Relaxed crystal structures

Sm4Cu5P7 (I-42m), relaxed in r2SCAN:
{"group": "I-42m", "cell": {"a": 5.32, "c": 19.802}, "sites": [["Sm", "8i", 0.2425, 0.2425, 0.3828], ["Cu", "2a", 0, 0, 0], ["Cu", "4d", 0, 0.5, 0.25], ["Cu", "4e", 0, 0, 0.2508], ["P", "2b", 0, 0, 0.5], ["P", "4c", 0, 0.5, 0], ["P", "8i", 0.2462, 0.2462, 0.1762]]}

Er4Cu5P7 (I-42m), relaxed in r2SCAN:
{"group": "I-42m", "cell": {"a": 5.213, "c": 19.261}, "sites": [["Er", "8i", 0.2413, 0.2413, 0.3838], ["Cu", "2a", 0, 0, 0], ["Cu", "4d", 0, 0.5, 0.25], ["Cu", "4e", 0, 0, 0.251], ["P", "2b", 0, 0, 0.5], ["P", "4c", 0, 0.5, 0], ["P", "8i", 0.2452, 0.2452, 0.1714]]}

Th3Cu4P4O2 (I4/mmm), relaxed in r2SCAN:
{"group": "I4/mmm", "cell": {"a": 3.854, "c": 28.161}, "sites": [["Th", "2a", 0, 0, 0], ["Th", "4e", 0, 0, 0.2997], ["Cu", "8g", 0, 0.5, 0.1016], ["P", "4e", 0, 0, 0.1512], ["P", "4e", 0, 0, 0.4479], ["O", "4d", 0, 0.5, 0.25]]}

CuPO3 (R-3), relaxed in r2SCAN:
{"group": "R-3", "cell": {"a": 16.669, "c": 5.745}, "sites": [["Cu", "18f", -0.0236, 0.3872, -0.0188], ["P", "18f", 0.0514, 0.2005, -0.0112], ["O", "18f", 0.0406, 0.2406, 0.7676], ["O", "18f", 0.0423, 0.8881, 0.9282], ["O", "18f", 0.0919, 0.2614, 0.1968]]}
